Relaxed point defects in Ir4Ge6Te3Se3 (R-3)

Each is one defect in a periodic cell, named by the atoms that it adds and removes. Nearby atoms may have rearranged, and its site needn't be the most stable one. Unless it was free, the lattice is the bulk crystal's, which may come from another functional.

One interstitial Te atom (Ge24Ir16Se12Te13, charge +4), loosely relaxed in r2SCAN+rVV10:
65
Lattice="-6.1884 -10.7185 0 -12.3767 0 0 0 -7.1457 -10.2436" pbc="T T T"
Se -7.063 -8.693 -10.213
Se -4.285 -10.87 -9.987
Te -15.509 -17.099 -9.196
Te -8.353 -15.511 -9.199
Te -13.272 -10.151 -9.198
Ir -12.379 -14.283 -8.963
Ir -6.096 -14.087 -8.851
Ir -9.256 -8.973 -8.903
Ir -3.165 -8.87 -8.874
Ge -16.102 -13.325 -8.849
Ge -9.141 -11.347 -8.584
Ge -5.306 -7.799 -8.594
Te -5.549 -11.65 -7.759
Ge -2.03 -7.069 -7.754
Ge -17.522 -16.083 -7.728
Ge -13.377 -12.459 -7.669
Ge -11.364 -8.886 -7.747
Ge -13.405 -16.042 -7.639
Ge -10.374 -14.28 -7.607
Ge -8.218 -8.516 -6.772
Ge -3.129 -9.897 -6.663
Ge -7.227 -13.77 -6.614
Ir -15.618 -12.384 -6.558
Ir -9.253 -12.505 -6.456
Ir -6.244 -7.184 -6.464
Ir -12.39 -7.121 -6.427
Te -15.465 -15.028 -6.182
Te -11.511 -11.217 -6.186
Te -4.027 -5.824 -6.193
Se -8.34 -10.451 -5.151
Se -4.92 -8.96 -5.128
Se -13.646 -8.831 -5.088
Se -10.245 -7.393 -5.091
Se -13.235 -5.2 -5.082
Se -5.382 -12.717 -5.025
Te -14.59 -11.989 -4.118
Te -7.068 -6.587 -4.056
Te -9.345 -13.51 -4.044
Ir -6.202 -10.702 -3.808
Ir -12.364 -10.639 -3.795
Ir -3.068 -5.408 -3.8
Ir -9.364 -5.346 -3.782
Ge -10.378 -9.321 -3.462
Ge -15.372 -7.798 -3.505
Ge -11.466 -4.333 -3.427
Ge -11.379 -12.492 -2.608
Ge -5.185 -5.29 -2.618
Ge -8.249 -3.539 -2.638
Ge -16.558 -10.711 -2.49
Ge -7.246 -8.933 -2.525
Ge -1.066 -1.736 -2.486
Ge -14.229 -5.01 -1.841
Ge -13.285 -10.005 -1.659
Ge -9.518 -6.5 -1.682
Ir -15.412 -8.914 -1.352
Ir -12.42 -3.628 -1.351
Ir -9.327 -8.848 -1.335
Ir -6.217 -3.531 -1.301
Te -5.329 -7.637 -1.066
Te -10.189 -2.261 -1.059
Te -3.098 -0.732 -1.041
Se -14.335 -6.976 -0.2
Se -11.519 -9.118 -0.024
Se -11.083 -5.4 -0.018
Se -7.535 -5.268 -0.033

One interstitial Te atom (Ge24Ir16Se12Te13, charge -2), relaxed in r2SCAN+rVV10:
65
Lattice="-6.1884 -10.7185 0 -12.3767 0 0 0 -7.1457 -10.2436" pbc="T T T"
Te -15.489 -17.094 -9.184
Te -8.38 -15.595 -9.186
Te -13.237 -10.193 -9.178
Ir -12.369 -14.29 -8.952
Ir -6.165 -14.247 -8.929
Ir -9.249 -8.966 -8.925
Ir -3.132 -8.941 -8.922
Ge -8.936 -11.325 -8.556
Ge -4.298 -12.779 -8.545
Ge -5.334 -8.05 -8.541
Ge -17.552 -16.087 -7.73
Te -6.185 -10.719 -7.688
Ge -11.336 -8.904 -7.731
Ge -2.042 -7.155 -7.732
Ge -10.329 -14.282 -7.645
Ge -13.413 -12.537 -7.645
Ge -7.193 -5.348 -7.646
Ge -7.041 -13.397 -6.829
Ge -3.422 -10.107 -6.811
Ge -8.092 -8.637 -6.816
Ir -15.497 -12.468 -6.446
Ir -9.24 -12.498 -6.45
Ir -6.207 -7.188 -6.445
Ir -12.377 -7.147 -6.427
Te -11.513 -11.247 -6.195
Te -3.989 -5.843 -6.19
Te -9.257 -4.34 -6.191
Se -17.696 -12.757 -5.071
Se -8.38 -10.446 -5.079
Se -13.636 -8.857 -5.07
Se -4.857 -8.946 -5.065
Se -10.274 -7.388 -5.052
Se -13.218 -5.203 -5.059
Te -9.299 -13.554 -4.072
Te -14.548 -12.005 -4.07
Te -7.078 -6.608 -4.061
Ir -12.323 -10.654 -3.776
Ir -6.184 -10.717 -3.797
Ir -9.357 -5.35 -3.779
Ir -3.054 -5.434 -3.782
Ge -10.359 -9.311 -3.474
Ge -15.265 -7.808 -3.479
Ge -11.502 -4.32 -3.473
Ge -11.333 -12.521 -2.626
Ge -5.166 -5.348 -2.635
Ge -8.231 -3.555 -2.637
Ge -16.516 -10.737 -2.495
Ge -7.199 -8.942 -2.497
Ge -1.037 -1.768 -2.505
Ge -13.244 -9.971 -1.655
Ge -9.483 -6.483 -1.653
Ge -14.384 -4.983 -1.657
Ir -15.39 -8.942 -1.354
Ir -9.311 -8.857 -1.35
Ir -12.424 -3.634 -1.353
Ir -6.185 -3.574 -1.337
Te -5.289 -7.678 -1.069
Te -10.196 -2.286 -1.058
Te -3.071 -0.738 -1.057
Se -11.525 -9.089 -0.074
Se -14.47 -6.905 -0.085
Se -11.11 -5.434 -0.064
Se -7.514 -5.342 -0.065
Se -3.99 -3.846 -0.053
Se -7.05 -1.536 -0.06

One interstitial Te atom (Ge24Ir16Se12Te13, charge +1, atomic moments summing to 0.7 μB), relaxed in r2SCAN+rVV10:
65
Lattice="-6.1884 -10.7185 0 -12.3767 0 0 0 -7.1457 -10.2436" pbc="T T T"
Te -15.507 -17.073 -9.191
Te -8.362 -15.533 -9.182
Te -13.245 -10.17 -9.177
Ir -12.37 -14.287 -8.951
Ir -6.159 -14.039 -8.862
Ir -9.265 -8.947 -8.912
Ir -3.161 -8.921 -8.902
Ge -16.334 -12.936 -8.683
Ge -9.055 -11.332 -8.618
Ge -5.3 -7.875 -8.604
Te -6.329 -11.427 -7.828
Ge -11.364 -8.875 -7.755
Ge -17.525 -16.019 -7.711
Ge -2.043 -7.12 -7.738
Ge -10.33 -14.279 -7.636
Ge -13.338 -12.51 -7.621
Ge -7.202 -5.34 -7.643
Ge -3.285 -10.086 -6.789
Ge -8.232 -8.501 -6.773
Ge -7.099 -13.757 -6.543
Ir -15.437 -12.462 -6.461
Ir -9.197 -12.505 -6.45
Ir -6.227 -7.219 -6.479
Ir -12.378 -7.113 -6.433
Te -11.464 -11.216 -6.185
Te -4.009 -5.839 -6.192
Te -9.228 -4.327 -6.176
Se -4.901 -9.011 -5.158
Se -8.328 -10.437 -5.115
Se -13.644 -8.852 -5.105
Se -10.242 -7.388 -5.097
Se -17.664 -12.778 -5.03
Se -13.21 -5.241 -5.006
Te -14.552 -11.981 -4.067
Te -7.064 -6.62 -4.066
Te -9.316 -13.521 -4.046
Ir -6.18 -10.721 -3.801
Ir -12.325 -10.638 -3.78
Ir -9.344 -5.357 -3.794
Ir -3.061 -5.414 -3.793
Ge -10.361 -9.312 -3.46
Ge -15.289 -7.793 -3.486
Ge -11.451 -4.268 -3.442
Ge -5.18 -5.315 -2.651
Ge -8.242 -3.539 -2.652
Ge -11.354 -12.498 -2.603
Ge -16.521 -10.713 -2.493
Ge -7.204 -8.945 -2.499
Ge -1.029 -1.748 -2.486
Ge -13.267 -9.971 -1.66
Ge -9.522 -6.505 -1.691
Ge -14.399 -4.918 -1.671
Ir -15.406 -8.906 -1.345
Ir -9.314 -8.858 -1.341
Ir -12.426 -3.616 -1.337
Ir -6.207 -3.565 -1.336
Te -10.192 -2.268 -1.058
Te -5.308 -7.629 -1.039
Te -3.067 -0.734 -1.049
Se -7.592 -5.32 -0.16
Se -14.464 -6.891 -0.076
Se -11.127 -5.441 -0.084
Se -11.521 -9.114 -0.034
Se -4.022 -3.811 -0.019
Se -7.055 -1.564 -0.004

One interstitial Te atom (Ge24Ir16Se12Te13, charge -1, atomic moments summing to 0.7 μB), loosely relaxed in r2SCAN+rVV10:
65
Lattice="-6.1884 -10.7185 0 -12.3767 0 0 0 -7.1457 -10.2436" pbc="T T T"
Te -15.497 -17.092 -9.193
Te -8.371 -15.586 -9.19
Te -13.24 -10.192 -9.188
Ir -12.368 -14.29 -8.954
Ir -6.144 -14.245 -8.923
Ir -9.27 -8.962 -8.922
Ir -3.13 -8.932 -8.92
Ge -4.2 -12.869 -8.57
Ge -9.01 -11.328 -8.558
Ge -5.328 -8.017 -8.543
Ge -17.545 -16.092 -7.726
Te -6.185 -10.719 -7.691
Ge -11.358 -8.903 -7.738
Ge -2.04 -7.142 -7.736
Ge -10.33 -14.294 -7.641
Ge -13.389 -12.535 -7.639
Ge -7.199 -5.343 -7.65
Ge -7.046 -13.435 -6.823
Ge -3.343 -10.103 -6.808
Ge -8.184 -8.552 -6.794
Ir -9.24 -12.508 -6.452
Ir -15.475 -12.471 -6.45
Ir -6.228 -7.19 -6.449
Ir -12.378 -7.146 -6.424
Te -11.507 -11.246 -6.188
Te -3.999 -5.852 -6.187
Te -9.248 -4.343 -6.182
Se -5.316 -12.75 -5.096
Se -8.355 -10.453 -5.123
Se -4.872 -8.976 -5.116
Se -13.64 -8.859 -5.076
Se -10.269 -7.389 -5.061
Se -13.223 -5.198 -5.066
Te -9.3 -13.549 -4.069
Te -14.549 -12.008 -4.066
Te -7.071 -6.611 -4.054
Ir -12.324 -10.652 -3.774
Ir -6.182 -10.723 -3.813
Ir -9.356 -5.358 -3.773
Ir -3.057 -5.433 -3.78
Ge -10.369 -9.309 -3.464
Ge -15.25 -7.8 -3.474
Ge -11.502 -4.329 -3.473
Ge -11.336 -12.521 -2.618
Ge -5.168 -5.339 -2.623
Ge -8.232 -3.56 -2.625
Ge -16.516 -10.732 -2.505
Ge -7.2 -8.95 -2.507
Ge -1.035 -1.769 -2.512
Ge -13.244 -9.958 -1.659
Ge -9.5 -6.493 -1.658
Ge -14.374 -4.986 -1.669
Ir -15.392 -8.933 -1.359
Ir -9.311 -8.858 -1.353
Ir -12.423 -3.639 -1.358
Ir -6.189 -3.568 -1.319
Te -5.299 -7.676 -1.075
Te -10.197 -2.283 -1.062
Te -3.071 -0.743 -1.06
Se -11.523 -9.093 -0.067
Se -14.477 -6.902 -0.073
Se -11.106 -5.431 -0.057
Se -7.5 -5.315 -0.015
Se -4.015 -3.838 -0.009
Se -7.053 -1.539 -0.035

One interstitial Se atom (Ge24Ir16Se13Te12, charge +2), relaxed in r2SCAN+rVV10:
65
Lattice="-6.1884 -10.7185 0 -12.3767 0 0 0 -7.1457 -10.2436" pbc="T T T"
Se -7.487 -12.452 -10.211
Se -4.056 -10.977 -10.181
Se -7.043 -8.741 -10.182
Te -15.505 -17.118 -9.205
Te -8.363 -15.607 -9.212
Te -13.243 -10.201 -9.18
Ir -12.377 -14.297 -9.007
Ir -6.163 -14.225 -8.899
Ir -9.236 -9 -8.873
Ir -3.152 -8.947 -8.908
Ge -4.206 -12.885 -8.574
Ge -9.092 -11.371 -8.586
Ge -5.292 -7.92 -8.594
Ge -17.55 -16.1 -7.756
Ge -1.987 -7.164 -7.781
Ge -13.413 -16.07 -7.705
Ge -10.346 -14.35 -7.682
Ge -13.41 -12.548 -7.661
Ge -11.348 -8.887 -7.747
Ge -7.11 -13.591 -6.763
Ge -3.273 -10.055 -6.766
Ge -8.208 -8.526 -6.738
Ir -9.249 -12.538 -6.475
Ir -15.521 -12.428 -6.468
Ir -6.21 -7.211 -6.484
Ir -12.354 -7.139 -6.429
Te -3.911 -5.947 -6.257
Te -15.486 -15.034 -6.234
Te -11.531 -11.222 -6.219
Se -5.344 -12.7 -5.149
Se -8.351 -10.512 -5.137
Se -4.916 -8.977 -5.119
Se -13.65 -8.859 -5.113
Se -10.201 -7.378 -5.084
Se -13.23 -5.155 -5.09
Se -6.196 -3.6 -5.11
Te -6.889 -6.048 -4.286
Te -3.704 -3.015 -4.293
Te -14.593 -11.981 -4.058
Ir -6.197 -10.726 -3.797
Ir -12.359 -10.629 -3.773
Ir -3.043 -5.445 -3.78
Ir -9.32 -5.321 -3.792
Ge -10.353 -9.332 -3.503
Ge -15.271 -7.816 -3.49
Ge -11.473 -4.296 -3.487
Ge -8.237 -3.509 -2.58
Ge -11.459 -12.48 -2.534
Ge -16.47 -10.737 -2.527
Ge -7.188 -9.135 -2.361
Ge -5.076 -5.366 -2.449
Ge -0.849 -1.67 -2.333
Ge -13.26 -9.933 -1.663
Ge -9.41 -6.483 -1.679
Ge -14.365 -4.959 -1.672
Ir -15.399 -8.925 -1.357
Ir -9.294 -8.877 -1.383
Ir -12.396 -3.628 -1.353
Ir -6.196 -3.572 -1.23
Te -5.326 -7.713 -1.064
Te -3.066 -0.792 -1.085
Te -10.173 -2.264 -1.029
Se -11.508 -9.125 -0.06
Se -14.509 -6.886 -0.062
Se -11.08 -5.437 -0.06

One interstitial Se atom (Ge24Ir16Se13Te12, charge +4), relaxed in r2SCAN+rVV10:
65
Lattice="-6.1884 -10.7185 0 -12.3767 0 0 0 -7.1457 -10.2436" pbc="T T T"
Se -7.072 -8.687 -10.213
Se -4.357 -10.853 -9.894
Te -15.516 -17.093 -9.197
Te -8.338 -15.504 -9.197
Te -13.281 -10.163 -9.196
Ir -12.376 -14.284 -8.962
Ge -16.085 -13.25 -8.925
Ir -9.259 -8.968 -8.903
Ir -3.184 -8.889 -8.875
Ir -6.085 -14.06 -8.847
Ge -9.119 -11.341 -8.578
Ge -5.318 -7.797 -8.594
Se -5.462 -11.815 -7.767
Ge -2.036 -7.076 -7.757
Ge -17.529 -16.071 -7.728
Ge -13.394 -12.468 -7.665
Ge -11.369 -8.884 -7.749
Ge -13.412 -16.037 -7.636
Ge -10.37 -14.272 -7.602
Ge -8.222 -8.512 -6.769
Ge -3.163 -9.906 -6.66
Ge -7.204 -13.709 -6.61
Ir -15.663 -12.384 -6.564
Ir -9.254 -12.494 -6.452
Ir -6.248 -7.179 -6.463
Ir -12.396 -7.119 -6.433
Te -15.481 -15.026 -6.186
Te -11.519 -11.22 -6.19
Te -4.028 -5.823 -6.197
Se -8.341 -10.447 -5.151
Se -4.929 -8.961 -5.129
Se -13.655 -8.836 -5.098
Se -10.252 -7.39 -5.09
Se -13.233 -5.185 -5.093
Se -5.382 -12.721 -5.007
Te -14.589 -11.996 -4.134
Te -7.064 -6.58 -4.053
Te -9.348 -13.511 -4.045
Ir -6.204 -10.703 -3.806
Ir -12.366 -10.646 -3.796
Ir -3.066 -5.409 -3.805
Ir -9.36 -5.344 -3.782
Ge -10.378 -9.325 -3.464
Ge -15.378 -7.802 -3.518
Ge -11.461 -4.309 -3.444
Ge -11.378 -12.495 -2.6
Ge -5.175 -5.294 -2.604
Ge -8.239 -3.542 -2.639
Ge -16.561 -10.711 -2.487
Ge -7.248 -8.931 -2.524
Ge -1.067 -1.738 -2.482
Ge -14.198 -5.023 -1.867
Ge -13.284 -10.018 -1.657
Ge -9.51 -6.497 -1.678
Ir -15.406 -8.913 -1.357
Ir -12.415 -3.628 -1.351
Ir -9.325 -8.85 -1.331
Ir -6.208 -3.536 -1.272
Te -5.322 -7.634 -1.06
Te -10.187 -2.262 -1.058
Te -3.101 -0.736 -1.038
Se -14.3 -6.985 -0.234
Se -11.514 -9.123 -0.016
Se -11.075 -5.396 -0.011
Se -7.54 -5.272 -0.028

One interstitial Se atom (Ge24Ir16Se13Te12, charge -2), relaxed in r2SCAN+rVV10:
65
Lattice="-6.1884 -10.7185 0 -12.3767 0 0 0 -7.1457 -10.2436" pbc="T T T"
Te -15.486 -17.086 -9.235
Te -8.397 -15.595 -9.234
Te -13.234 -10.203 -9.227
Ir -12.372 -14.291 -8.998
Ir -6.199 -14.235 -8.914
Ir -3.133 -8.972 -8.91
Ir -9.226 -8.949 -8.913
Ge -4.543 -12.559 -8.422
Ge -8.619 -11.226 -8.429
Ge -5.409 -8.362 -8.422
Ge -17.535 -16.082 -7.778
Ge -11.343 -8.922 -7.779
Ge -2.059 -7.143 -7.78
Ge -13.361 -16.085 -7.697
Ge -10.332 -14.251 -7.692
Ge -13.444 -12.55 -7.696
Se -6.191 -10.718 -7.695
Ge -7.096 -13.601 -6.757
Ge -8.238 -8.494 -6.751
Ge -3.228 -10.057 -6.747
Ir -12.378 -7.146 -6.48
Ir -9.203 -12.508 -6.448
Ir -15.513 -12.431 -6.45
Ir -6.238 -7.217 -6.448
Te -11.499 -11.265 -6.25
Te -15.438 -15.036 -6.244
Te -4.015 -5.849 -6.245
Se -5.333 -12.733 -5.102
Se -8.358 -10.449 -5.111
Se -4.877 -8.973 -5.1
Se -13.643 -8.866 -5.131
Se -10.264 -7.387 -5.116
Se -13.229 -5.192 -5.121
Te -9.327 -13.554 -4.074
Te -14.541 -12.024 -4.079
Te -7.069 -6.588 -4.067
Ir -12.321 -10.655 -3.823
Ir -6.189 -10.719 -3.807
Ir -3.063 -5.439 -3.828
Ir -9.364 -5.346 -3.824
Ge -10.331 -9.349 -3.522
Ge -15.32 -7.817 -3.527
Ge -11.487 -4.271 -3.52
Ge -11.355 -12.517 -2.632
Ge -5.158 -5.34 -2.639
Ge -8.233 -3.572 -2.643
Ge -16.518 -10.766 -2.502
Ge -7.181 -8.93 -2.501
Ge -1.062 -1.754 -2.504
Ge -13.225 -9.919 -1.712
Ge -9.544 -6.491 -1.706
Ge -14.352 -5.034 -1.714
Ir -15.392 -8.949 -1.404
Ir -9.313 -8.854 -1.399
Ir -12.434 -3.638 -1.401
Ir -6.19 -3.576 -1.343
Te -5.276 -7.651 -1.056
Te -10.185 -2.317 -1.049
Te -3.114 -0.74 -1.049
Se -14.451 -6.916 -0.153
Se -11.532 -9.071 -0.137
Se -11.13 -5.449 -0.131
Se -7.521 -5.333 -0.061
Se -7.044 -1.544 -0.055
Se -4.006 -3.853 -0.05

One interstitial Se atom (Ge24Ir16Se13Te12, charge +3, atomic moments summing to 0.8 μB), relaxed in r2SCAN+rVV10:
65
Lattice="-6.1884 -10.7185 0 -12.3767 0 0 0 -7.1457 -10.2436" pbc="T T T"
Se -7.068 -8.7 -10.203
Se -4.279 -10.893 -9.971
Te -15.514 -17.077 -9.204
Te -8.348 -15.514 -9.191
Te -13.281 -10.158 -9.194
Ir -12.367 -14.279 -8.964
Ge -16.044 -13.308 -8.934
Ir -9.262 -8.961 -8.896
Ir -3.182 -8.891 -8.866
Ir -6.135 -14.084 -8.837
Ge -9.123 -11.334 -8.569
Ge -5.319 -7.821 -8.58
Se -5.401 -11.86 -7.808
Ge -17.537 -16.064 -7.725
Ge -13.416 -12.477 -7.666
Ge -11.374 -8.881 -7.746
Ge -2.042 -7.08 -7.75
Ge -13.42 -16.026 -7.646
Ge -10.375 -14.265 -7.597
Ge -8.233 -8.501 -6.764
Ge -3.174 -9.914 -6.659
Ge -7.203 -13.682 -6.612
Ir -15.633 -12.366 -6.505
Ir -6.258 -7.172 -6.463
Ir -9.263 -12.486 -6.442
Ir -12.397 -7.115 -6.429
Te -15.481 -15.012 -6.181
Te -11.533 -11.22 -6.191
Te -4.034 -5.821 -6.2
Se -8.353 -10.439 -5.145
Se -4.941 -8.955 -5.13
Se -13.656 -8.834 -5.095
Se -10.259 -7.385 -5.084
Se -13.24 -5.178 -5.092
Se -5.4 -12.712 -5.006
Te -14.587 -11.996 -4.117
Te -7.073 -6.576 -4.05
Te -9.348 -13.511 -4.039
Ir -6.219 -10.695 -3.8
Ir -12.362 -10.647 -3.788
Ir -3.077 -5.407 -3.813
Ir -9.37 -5.343 -3.778
Ge -10.376 -9.323 -3.461
Ge -15.384 -7.801 -3.526
Ge -11.472 -4.3 -3.443
Ge -11.377 -12.5 -2.594
Ge -5.178 -5.291 -2.609
Ge -8.245 -3.543 -2.632
Ge -16.574 -10.713 -2.487
Ge -7.24 -8.918 -2.51
Ge -1.07 -1.736 -2.48
Ge -14.207 -5.032 -1.854
Ge -13.283 -10.025 -1.652
Ge -9.511 -6.49 -1.668
Ir -15.412 -8.927 -1.375
Ir -9.327 -8.847 -1.329
Ir -12.415 -3.615 -1.349
Ir -6.215 -3.543 -1.276
Te -5.315 -7.621 -1.052
Te -10.19 -2.259 -1.053
Te -3.105 -0.737 -1.033
Se -14.193 -6.995 -0.374
Se -11.511 -9.131 -0.012
Se -11.072 -5.382 -0.005
Se -7.546 -5.269 -0.013

Ge in place of one Ir atom (Ge25Ir15Se12Te12, charge +1), relaxed in r2SCAN+rVV10:
64
Lattice="-6.1884 -10.7185 0 -12.3767 0 0 0 -7.1457 -10.2436" pbc="T T T"
Se -7.472 -12.444 -10.229
Se -4.049 -10.97 -10.218
Se -7.04 -8.743 -10.217
Te -15.482 -17.119 -9.179
Te -8.377 -15.563 -9.176
Te -13.268 -10.195 -9.171
Ir -12.378 -14.292 -8.927
Ir -6.132 -14.195 -8.898
Ir -9.226 -9.028 -8.899
Ir -3.202 -8.936 -8.894
Ge -4.15 -12.893 -8.599
Ge -9.093 -11.394 -8.602
Ge -5.323 -7.87 -8.6
Ge -17.403 -15.959 -7.733
Ge -11.309 -9.09 -7.747
Ge -2.229 -7.093 -7.738
Ge -10.335 -14.291 -7.625
Ge -13.408 -12.528 -7.628
Ge -7.208 -5.348 -7.633
Ge -7.061 -13.51 -6.783
Ge -3.338 -10.081 -6.778
Ge -8.172 -8.57 -6.783
Ge -12.38 -7.147 -6.582
Ir -9.205 -12.505 -6.463
Ir -15.514 -12.436 -6.46
Ir -6.234 -7.214 -6.462
Te -11.503 -11.282 -6.155
Te -4.028 -5.83 -6.146
Te -9.226 -4.311 -6.149
Se -5.333 -12.688 -5.141
Se -8.32 -10.468 -5.143
Se -4.914 -8.991 -5.136
Se -13.709 -8.923 -5.03
Se -10.198 -7.397 -5.016
Se -13.235 -5.127 -5.024
Te -9.298 -13.536 -4.056
Te -14.572 -12 -4.054
Te -7.067 -6.62 -4.045
Ir -12.335 -10.664 -3.751
Ir -6.188 -10.716 -3.808
Ir -9.351 -5.356 -3.752
Ir -3.053 -5.419 -3.758
Ge -10.365 -9.325 -3.441
Ge -15.27 -7.799 -3.449
Ge -11.495 -4.317 -3.442
Ge -11.337 -12.532 -2.603
Ge -5.169 -5.337 -2.602
Ge -8.231 -3.554 -2.599
Ge -16.523 -10.726 -2.496
Ge -7.206 -8.955 -2.493
Ge -1.025 -1.764 -2.498
Ge -13.268 -10.001 -1.63
Ge -9.452 -6.486 -1.621
Ge -14.403 -4.95 -1.63
Ir -15.399 -8.932 -1.332
Ir -9.316 -8.867 -1.326
Ir -12.418 -3.635 -1.329
Ir -6.185 -3.568 -1.296
Te -5.307 -7.671 -1.061
Te -10.189 -2.282 -1.051
Te -3.072 -0.752 -1.051
Se -11.526 -9.122 -0.016
Se -14.509 -6.892 -0.023
Se -11.092 -5.421 -0.009

Ge in place of one Ir atom (Ge25Ir15Se12Te12, charge +3), loosely relaxed in r2SCAN+rVV10:
64
Lattice="-6.1884 -10.7185 0 -12.3767 0 0 0 -7.1457 -10.2436" pbc="T T T"
Se -7.478 -12.444 -10.24
Se -4.07 -10.965 -10.212
Se -7.053 -8.762 -10.213
Te -15.478 -17.106 -9.173
Te -8.36 -15.56 -9.195
Te -13.304 -10.199 -9.186
Ir -12.366 -14.294 -8.94
Ir -6.131 -14.174 -8.912
Ir -9.241 -9 -8.883
Ir -3.195 -8.942 -8.897
Ge -4.138 -12.887 -8.6
Ge -9.094 -11.393 -8.612
Ge -5.331 -7.886 -8.595
Ge -11.296 -9.21 -7.757
Ge -2.248 -7.083 -7.777
Ge -17.382 -15.918 -7.737
Ge -10.308 -14.29 -7.638
Ge -13.42 -12.542 -7.628
Ge -7.198 -5.351 -7.636
Ge -7.05 -13.447 -6.824
Ge -3.331 -10.073 -6.762
Ge -8.149 -8.577 -6.786
Ir -9.199 -12.494 -6.465
Ir -15.51 -12.431 -6.452
Ir -6.223 -7.219 -6.461
Ge -12.38 -7.021 -6.46
Te -9.21 -4.303 -6.151
Te -11.508 -11.323 -6.127
Te -4.034 -5.832 -6.143
Se -5.34 -12.686 -5.143
Se -8.323 -10.467 -5.138
Se -4.911 -8.991 -5.128
Se -13.704 -8.925 -5.017
Se -10.169 -7.422 -5.045
Se -13.26 -5.152 -5.032
Te -9.284 -13.543 -4.059
Te -14.584 -12.004 -4.042
Te -7.07 -6.629 -4.048
Ir -6.191 -10.716 -3.81
Ir -9.372 -5.366 -3.769
Ir -3.054 -5.438 -3.771
Ir -12.34 -10.671 -3.745
Ge -10.342 -9.348 -3.463
Ge -15.287 -7.816 -3.446
Ge -11.475 -4.284 -3.428
Ge -5.17 -5.338 -2.604
Ge -8.237 -3.57 -2.598
Ge -5.161 -1.829 -2.6
Ge -16.53 -10.718 -2.492
Ge -7.201 -8.956 -2.491
Ge -1.029 -1.752 -2.493
Ge -13.275 -9.989 -1.63
Ge -9.454 -6.483 -1.617
Ge -14.4 -4.957 -1.635
Ir -15.402 -8.933 -1.321
Ir -9.318 -8.872 -1.326
Ir -12.419 -3.623 -1.324
Ir -6.194 -3.58 -1.295
Te -5.304 -7.668 -1.064
Te -3.085 -0.761 -1.061
Te -10.186 -2.271 -1.048
Se -11.528 -9.129 -0.011
Se -14.513 -6.89 -0.017
Se -11.087 -5.41 -0.01

Ge in place of one Ir atom (Ge25Ir15Se12Te12, charge +2, atomic moments summing to 0.7 μB), relaxed in r2SCAN+rVV10:
64
Lattice="-6.1884 -10.7185 0 -12.3767 0 0 0 -7.1457 -10.2436" pbc="T T T"
Se -7.477 -12.442 -10.235
Se -4.058 -10.967 -10.214
Se -7.048 -8.753 -10.214
Te -15.48 -17.112 -9.175
Te -8.37 -15.561 -9.183
Te -13.283 -10.196 -9.177
Ir -12.372 -14.293 -8.934
Ir -6.133 -14.182 -8.907
Ir -9.238 -9.014 -8.892
Ir -3.196 -8.938 -8.896
Ge -4.142 -12.889 -8.6
Ge -9.099 -11.393 -8.607
Ge -5.328 -7.88 -8.597
Ge -2.244 -7.085 -7.755
Ge -17.392 -15.935 -7.736
Ge -11.31 -9.132 -7.745
Ge -10.324 -14.289 -7.63
Ge -13.411 -12.535 -7.628
Ge -7.203 -5.349 -7.635
Ge -7.055 -13.46 -6.815
Ge -3.333 -10.079 -6.771
Ge -8.164 -8.573 -6.787
Ir -9.204 -12.499 -6.462
Ir -15.509 -12.435 -6.457
Ir -6.231 -7.218 -6.461
Ge -12.386 -7.076 -6.514
Te -11.506 -11.297 -6.143
Te -4.034 -5.83 -6.145
Te -9.217 -4.308 -6.15
Se -5.336 -12.688 -5.144
Se -8.323 -10.467 -5.14
Se -4.912 -8.992 -5.132
Se -13.707 -8.926 -5.025
Se -10.181 -7.411 -5.028
Se -13.246 -5.15 -5.028
Te -9.288 -13.541 -4.057
Te -14.576 -12.003 -4.048
Te -7.067 -6.624 -4.046
Ir -6.19 -10.717 -3.809
Ir -9.36 -5.363 -3.759
Ir -3.052 -5.433 -3.766
Ir -12.337 -10.666 -3.749
Ge -10.351 -9.34 -3.451
Ge -15.285 -7.813 -3.452
Ge -11.484 -4.306 -3.435
Ge -5.168 -5.338 -2.602
Ge -8.231 -3.563 -2.6
Ge -5.155 -1.821 -2.603
Ge -16.526 -10.724 -2.494
Ge -7.201 -8.956 -2.49
Ge -1.026 -1.76 -2.495
Ge -13.27 -9.995 -1.63
Ge -9.452 -6.486 -1.618
Ge -14.4 -4.957 -1.634
Ir -15.399 -8.933 -1.328
Ir -9.315 -8.871 -1.325
Ir -12.418 -3.632 -1.327
Ir -6.188 -3.575 -1.294
Te -5.304 -7.67 -1.063
Te -10.188 -2.278 -1.052
Te -3.078 -0.758 -1.058
Se -11.526 -9.126 -0.015
Se -14.51 -6.891 -0.02
Se -11.089 -5.418 -0.009
